Relaxed structures: In0.1875Al0.8125N/Al0.125Ga0.875N on ZnO(0001)

Each layer is strained to the substrate's lattice, and an alloy is one quasirandom cell.

A superlattice of the two layers (Al22Ga20In6N48), relaxed in r2SCAN:
96
Lattice="6.456 0 0 -3.228 5.5911 0 0 0 30.5967" pbc="T T T"
N 1.596 0.785 0.535
N 4.861 0.785 0.535
N 0 3.866 0.565
N 3.228 3.882 0.686
Al -1.583 4.678 1.23
Al 1.584 4.678 1.23
In 3.229 1.842 1.258
In 0 1.876 1.303
N -1.474 4.747 3.152
N 1.474 4.747 3.152
N 3.228 1.716 3.394
N 0 1.864 3.462
In 3.228 3.771 3.838
Al 1.628 0.907 3.923
Al 4.828 0.907 3.923
Al 0 3.767 3.865
N 1.615 0.908 5.823
N 4.841 0.908 5.823
N 0 3.746 5.773
N 3.228 3.728 5.966
Al 0 1.868 6.342
Al 3.228 1.849 6.398
Al -1.603 4.651 6.404
Al 1.602 4.651 6.404
N 0 1.878 8.248
N 3.228 1.865 8.292
N -1.603 4.646 8.269
N 1.603 4.646 8.269
Al 1.607 0.913 8.787
Al 4.848 0.913 8.787
Al 0 3.742 8.835
Al 3.228 3.75 8.831
N 1.599 0.783 10.634
N 4.857 0.783 10.634
N 0 3.861 10.722
N 3.228 3.876 10.758
Al -1.593 4.679 11.344
Al 1.593 4.679 11.344
In 3.228 1.842 11.371
In 0 1.862 11.416
N -1.481 4.746 13.268
N 1.48 4.746 13.268
N 3.228 1.713 13.507
N 0 1.863 13.563
Al 1.622 0.907 14.028
Al 4.834 0.907 14.028
Al 0 3.764 13.967
In 3.228 3.767 13.966
N 1.576 0.928 15.927
N 4.88 0.928 15.927
N 0 3.703 15.881
N 3.228 3.732 16.087
Ga 3.228 1.835 16.539
Al 0 1.868 16.495
Ga -1.591 4.66 16.575
Ga 1.591 4.66 16.575
N 0 1.911 18.416
N 3.228 1.85 18.486
N -1.567 4.64 18.521
N 1.567 4.64 18.521
Ga 1.603 0.937 19.068
Ga 4.853 0.937 19.068
Al 0 3.715 19.08
Ga 3.228 3.723 19.064
N 1.609 0.934 21.02
N 4.847 0.934 21.02
N 0 3.718 20.974
N 3.228 3.725 21.023
Ga 0 1.866 21.621
Ga 3.228 1.86 21.618
Ga -1.609 4.656 21.609
Ga 1.608 4.656 21.609
N 0 1.864 23.57
N 3.228 1.858 23.577
N -1.61 4.662 23.569
N 1.61 4.662 23.569
Ga 1.611 0.933 24.184
Ga 4.845 0.933 24.184
Ga 0 3.725 24.172
Ga 3.228 3.728 24.159
N 0 3.686 26.125
N 3.228 3.73 26.108
N 1.577 0.954 26.151
N 4.879 0.954 26.151
Al 0 1.876 26.726
Ga 3.228 1.874 26.725
Ga -1.612 4.652 26.711
Ga 1.612 4.652 26.711
N 0 1.925 28.632
N 3.228 1.886 28.686
N -1.581 4.63 28.66
N 1.582 4.63 28.66
Ga 1.601 0.921 29.217
Ga 4.855 0.921 29.217
Al 0 3.746 29.256
Ga 3.228 3.761 29.294

A superlattice of the two layers (Al23Ga21In4N48), relaxed in r2SCAN:
96
Lattice="6.456 0 0 -3.228 5.5911 0 0 0 30.5967" pbc="T T T"
N 3.228 1.711 0.674
N 0 1.868 0.748
N -1.477 4.74 0.667
N 1.477 4.74 0.666
Al 1.627 0.927 1.296
Al 4.829 0.927 1.296
Al 0 3.745 1.292
In 3.228 3.731 1.269
N 1.618 0.935 3.218
N 4.838 0.935 3.218
N 0 3.734 3.203
N 3.228 3.73 3.4
Al 0 1.874 3.78
Al 3.228 1.86 3.836
Al -1.601 4.664 3.816
Al 1.601 4.664 3.816
N 0 1.881 5.69
N 3.228 1.869 5.735
N -1.602 4.661 5.696
N 1.602 4.661 5.696
Al 1.608 0.92 6.241
Al 4.849 0.92 6.241
Al 0 3.752 6.273
Al 3.228 3.761 6.265
N 1.598 0.793 8.095
N 4.858 0.793 8.095
N 0 3.867 8.173
N 3.228 3.883 8.206
In 3.228 1.853 8.84
Al -1.593 4.684 8.804
Al 1.593 4.684 8.804
In 0 1.872 8.892
N -1.481 4.747 10.739
N 1.481 4.747 10.739
N 3.228 1.718 10.985
N 0 1.865 11.057
Al 1.626 0.904 11.519
Al 4.83 0.904 11.519
Al 0 3.771 11.46
In 3.228 3.772 11.455
N 1.613 0.903 13.427
N 4.843 0.903 13.427
N 0 3.746 13.386
N 3.228 3.729 13.594
Al 3.228 1.837 14
Al 0 1.863 13.956
Al -1.598 4.655 14.038
Al 1.598 4.655 14.038
N 3.228 1.844 15.89
N 0 1.904 15.875
N -1.566 4.634 15.925
N 1.566 4.634 15.925
Ga 1.609 0.928 16.507
Ga 4.847 0.928 16.507
Al 0 3.716 16.517
Ga 3.228 3.716 16.495
N 0 3.716 18.419
N 1.611 0.926 18.468
N 4.845 0.926 18.468
N 3.228 3.718 18.465
Ga 0 1.862 19.07
Ga 3.228 1.856 19.074
Ga -1.609 4.649 19.063
Ga 1.609 4.649 19.063
N 0 1.861 21.031
N 3.228 1.856 21.042
N -1.61 4.654 21.033
N 1.61 4.654 21.033
Ga 3.228 3.725 21.639
Ga 1.61 0.927 21.65
Ga 4.845 0.927 21.65
Ga 0 3.721 21.651
N 1.576 0.948 23.623
N 4.879 0.948 23.623
N 0 3.685 23.616
N 3.228 3.728 23.602
Al 0 1.866 24.207
Ga 3.228 1.862 24.205
Ga -1.612 4.656 24.215
Ga 1.612 4.656 24.215
N 0 1.907 26.112
N 3.228 1.866 26.164
N -1.581 4.638 26.184
N 1.581 4.638 26.184
Ga 1.602 0.938 26.749
Ga 4.854 0.938 26.749
Al 0 3.716 26.748
Ga 3.228 3.729 26.783
N 1.6 0.94 28.705
N 4.856 0.94 28.705
N 0 3.714 28.651
N 3.228 3.728 28.761
Ga 3.228 1.835 29.318
Ga -1.584 4.672 29.309
Ga 1.584 4.672 29.309
Ga 0 1.871 29.35
